Relaxed surfaces of AlNSi3C3 (Pmm2)

Miller indices refer to the conventional cell with roughly a = 3.1 Å, b = 6.2 Å, c = 4.4 Å. A slab's termination, or an adsorbate's site, needn't be the most stable one. Unless it was free, the lattice is the bulk crystal's, which may come from another functional.

A (010) slab (3 Al, 9 C, 3 N and 9 Si atoms), relaxed in r2SCAN with the first 12 atoms held:
24
Lattice="3.081 0 0 0 4.3709 0 0 0 30.8462" pbc="T T F"
C 0 1.115 11.551
Si 1.54 2.153 11.567
N 1.54 3.141 13.119
Al 0 4.314 13.119
C 0 1.115 14.688
Si 1.54 2.153 14.672
Si 0 0.027 16.199
C 1.54 3.303 16.199
C 0 1.115 17.711
Si 1.54 2.153 17.727
N 1.54 3.141 19.279
Al 0 4.314 19.279
N 1.54 3.178 7.045
Al 0 4.092 7.181
C 0 1.128 8.501
Si 1.54 2.157 8.482
Si 0 0.016 10.05
C 1.54 3.291 10.055
Si 1.54 2.144 20.812
C 0 1.103 20.858
Si 0 0.026 22.424
C 1.54 3.323 22.357
Si 1.54 1.998 23.664
C 0 1.151 23.905

A (010) slab (6 Al, 18 C, 6 N and 18 Si atoms), relaxed in r2SCAN:
48
Lattice="3.081 0 0 0 8.7418 0 0 0 32.3985" pbc="T T F"
N 1.54 7.568 7.036
Al 0 8.426 7.18
Si 1.54 6.376 8.34
C 0 1.239 8.392
C 0 5.43 8.472
Si 1.54 2.155 8.727
Si 0 4.446 9.981
C 1.54 7.681 10.009
C 1.54 3.335 10.107
Si 0 8.729 10.068
C 0 1.133 11.539
C 0 5.506 11.537
Si 1.54 6.543 11.542
Si 1.54 2.171 11.609
N 1.54 3.161 13.134
Al 0 4.346 13.109
N 1.54 7.525 13.119
Al 0 8.687 13.119
C 0 1.131 14.682
Si 1.54 2.171 14.681
C 0 5.501 14.69
Si 1.54 6.54 14.667
Si 0 0.042 16.197
C 1.54 3.319 16.204
Si 0 4.413 16.201
C 1.54 7.69 16.194
C 0 1.13 17.709
Si 1.54 2.169 17.731
C 0 5.502 17.716
Si 1.54 6.542 17.717
N 1.54 3.155 19.28
Al 0 4.316 19.28
N 1.54 7.532 19.265
Al 0 8.717 19.289
Si 1.54 6.542 20.789
C 0 1.135 20.862
Si 1.54 2.172 20.856
C 0 5.504 20.86
Si 0 4.359 22.331
C 1.54 7.706 22.292
Si 0 0.075 22.417
C 1.54 3.31 22.389
Si 1.54 6.526 23.672
C 0 1.059 23.926
C 0 5.609 24.006
Si 1.54 2.005 24.058
Al 0 4.055 25.218
N 1.54 3.197 25.362

A (122) slab (7 Al, 21 C, 7 N and 21 Si atoms), relaxed in r2SCAN with the first 24 atoms held:
56
Lattice="7.5528 0 0 2.5295 7.1187 0 0 0 23.3035" pbc="T T F"
N 8.265 4.503 10.046
Si 5.041 0.904 10.114
C 5.628 2.666 10.144
Al 7.586 2.69 10.102
Si 2.549 4.456 10.126
C 3.13 0.877 10.16
C 3.163 6.209 10.172
Si 5.025 6.215 10.162
N 5.735 0.051 11.588
Al 7.586 5.357 11.645
Si 0.02 0.004 11.669
C 0.634 1.757 11.715
Si 2.496 1.763 11.704
C 3.13 3.544 11.703
Si 5.041 3.571 11.656
C 5.628 5.333 11.687
N 5.735 2.718 13.131
C 3.099 0.881 13.229
Al 5.056 0.905 13.188
Si 7.572 2.671 13.212
Si 2.496 4.43 13.247
C 3.13 6.211 13.246
Si 5.041 6.238 13.199
C 8.186 4.424 13.258
C 8.151 4.46 6.996
N 3.339 6.192 7.048
C 3.145 0.877 7.056
C 5.705 2.599 7.1
Al 2.476 4.596 7.16
Si 4.897 1.042 7.309
Si 7.441 2.893 7.278
Si 4.976 6.389 7.316
Al 0.04 0.014 8.504
N 0.72 1.821 8.467
Si 2.541 1.798 8.541
Si 7.586 5.325 8.496
C 3.173 3.524 8.616
Si 5.028 3.529 8.58
C 5.7 5.29 8.606
C 8.17 7.082 8.566
N 5.741 5.372 14.671
C 0.623 1.723 14.815
Si 2.507 1.77 14.774
C 3.095 3.515 14.797
Al 5.042 3.587 14.815
Si 7.557 5.325 14.788
C 8.217 7.058 14.827
Si 2.532 7.064 14.882
Si 4.932 1.074 16.021
N 3.24 0.876 16.14
Si 7.402 2.813 16.094
Si 2.348 4.617 16.08
Al 4.998 6.34 16.135
C 8.119 4.426 16.297
C 3.154 6.152 16.349
C 5.68 2.613 16.389

A (100) slab (4 Al, 12 C, 4 N and 12 Si atoms), relaxed in r2SCAN with the first 16 atoms held:
32
Lattice="4.3709 0 0 0 6.1595 0 0 0 24.7034" pbc="T T F"
N 3.141 0 10.041
Si 2.153 1.552 10.041
C 3.303 3.08 10.041
Si 2.153 4.607 10.041
Al 4.314 0 11.581
C 1.115 1.568 11.581
Si 0.027 3.08 11.581
C 1.115 4.591 11.581
N 3.141 0 13.122
Si 2.153 1.552 13.122
C 3.303 3.08 13.122
Si 2.153 4.607 13.122
Al 4.314 0 14.662
C 1.115 1.568 14.662
Si 0.027 3.08 14.662
C 1.115 4.591 14.662
C 3.272 3.08 6.917
N 3.08 0 7.006
Si 2.376 1.558 7.206
Si 2.376 4.601 7.206
Si 0.003 3.08 8.45
Al 4.32 0 8.479
C 1.082 1.572 8.479
C 1.082 4.587 8.479
N 3.125 0 16.211
C 3.267 3.08 16.22
Si 2.143 1.54 16.262
Si 2.143 4.62 16.262
Si 0.233 3.08 17.498
Al 0.064 0 17.611
C 1.075 1.567 17.723
C 1.075 4.592 17.723

A (031) slab (6 Al, 18 C, 6 N and 18 Si atoms), relaxed in r2SCAN with the first 18 atoms held:
48
Lattice="3.081 0 0 0 14.4873 0 0 0 25.1036" pbc="T T F"
N 1.54 6.799 10.677
Si 1.54 10.521 10.71
C 0 4.299 11.235
Al 0 7.861 11.175
C 1.54 1.68 11.675
Si 1.54 5.245 11.662
Si 0 2.671 12.14
C 0 13.545 12.113
N 1.54 10.755 12.535
Si 1.54 14.478 12.569
Al 0 11.817 13.034
C 0 8.255 13.093
C 1.54 5.637 13.533
Si 1.54 9.201 13.52
C 0 3.013 13.971
Si 0 6.627 13.999
N 1.54 0.224 14.393
Si 1.54 3.946 14.427
N 1.54 13.372 7.083
Al 0 14.155 7.57
C 0 10.878 7.685
Si 1.54 11.838 7.893
C 1.54 8.222 8.159
Si 0 9.164 8.326
C 0 5.62 8.596
N 1.54 2.788 8.915
Si 1.54 6.557 8.86
Al 0 3.737 9.103
C 0 0.347 9.381
Si 1.54 1.32 9.763
C 1.54 12.192 9.861
C 0 9.595 10.278
Si 0 13.196 10.27
Al 0 1.303 14.909
C 0 12.191 14.982
Si 1.54 13.159 15.311
C 1.54 9.604 15.402
Si 0 10.57 15.94
C 0 6.953 16.034
Si 1.54 7.909 16.103
N 1.54 4.239 16.167
Al 0 5.12 16.819
C 0 1.803 16.957
C 1.54 13.595 17.325
Si 0 0.08 17.419
Si 1.54 2.858 17.388
C 0 10.944 17.76
Si 1.54 11.791 17.891
